Relaxed surfaces of Sc4As3Te (Cmmm)

Miller indices refer to the conventional cell with roughly a = 7.9 Å, b = 11.2 Å, c = 3.9 Å. A slab's termination, or an adsorbate's site, needn't be the most stable one. Unless it was free, the lattice is the bulk crystal's, which may come from another functional.

A (311) slab (30 As, 40 Sc and 10 Te atoms), relaxed in r2SCAN+rVV10:
80
Lattice="7.8565 0 0 3.9295 20.3877 0 0 0 25.6105" pbc="T T F"
Te 4.954 18.826 7.191
As 2.913 8.498 7.491
Sc 9.006 6.787 8.232
Sc 4.708 6.809 8.265
As 8.861 15.293 8.335
Sc 6.698 16.897 8.265
Sc 11.032 16.917 8.295
As 6.859 5.104 8.433
As 2.932 4.919 8.485
As 4.93 15.053 8.564
Sc 4.838 3.25 9.123
Sc 2.804 13.398 9.078
Te 6.864 1.236 9.281
Sc 1.031 3.279 9.268
Te 4.96 11.448 9.285
Sc 7.031 13.462 9.298
As 2.963 1.323 9.568
As 8.834 11.491 9.552
Sc 2.885 9.512 9.974
Sc 5.027 19.774 10.094
Sc 6.966 9.665 10.302
Sc 8.757 19.878 10.321
As 4.937 7.755 10.705
As 8.827 7.762 10.7
As 6.909 17.959 10.667
As 10.817 17.959 10.677
Sc 8.793 16.1 11.007
Sc 2.852 5.865 11.111
Sc 6.945 5.939 11.14
Sc 5.037 16.089 11.235
As 0.972 3.951 11.784
Te 4.929 3.959 11.81
Te 2.972 14.145 11.754
As 6.915 14.15 11.81
Sc 2.861 1.982 12.288
Sc 6.985 1.989 12.317
Sc 4.985 12.165 12.305
Sc 8.826 12.159 12.286
As 1.003 0.173 12.805
As 4.931 0.173 12.805
As 2.968 10.367 12.805
As 6.896 10.367 12.805
Sc 4.965 8.575 13.325
Sc 8.806 8.569 13.306
Sc 6.807 18.744 13.293
Sc 10.931 18.752 13.322
As 6.877 6.584 13.801
As 4.963 16.783 13.827
Te 8.863 16.775 13.8
Te 2.963 6.588 13.856
Sc 0.898 4.644 14.375
Sc 6.847 14.795 14.471
Sc 3.083 14.869 14.499
Sc 4.999 4.634 14.603
As 2.975 2.774 14.933
As 6.882 2.775 14.944
As 4.965 12.972 14.91
As 8.855 12.979 14.906
Sc 5.035 0.856 15.289
Sc 6.826 11.069 15.308
Sc 0.908 0.959 15.517
Sc 3.051 11.222 15.636
As 10.828 19.411 16.043
As 4.957 9.243 16.059
Sc 6.76 7.272 16.312
Te 8.832 9.286 16.326
Sc 4.905 17.455 16.342
Te 6.928 19.498 16.33
Sc 3.132 7.336 16.532
Sc 8.954 17.483 16.487
As 8.862 5.681 17.046
As 10.859 15.815 17.125
As 6.933 15.63 17.178
Sc 2.76 3.817 17.315
Sc 7.093 3.837 17.346
As 4.931 5.441 17.275
Sc 9.084 13.925 17.346
Sc 4.785 13.947 17.378
As 3.022 12.236 18.12
Te 0.981 1.908 18.42
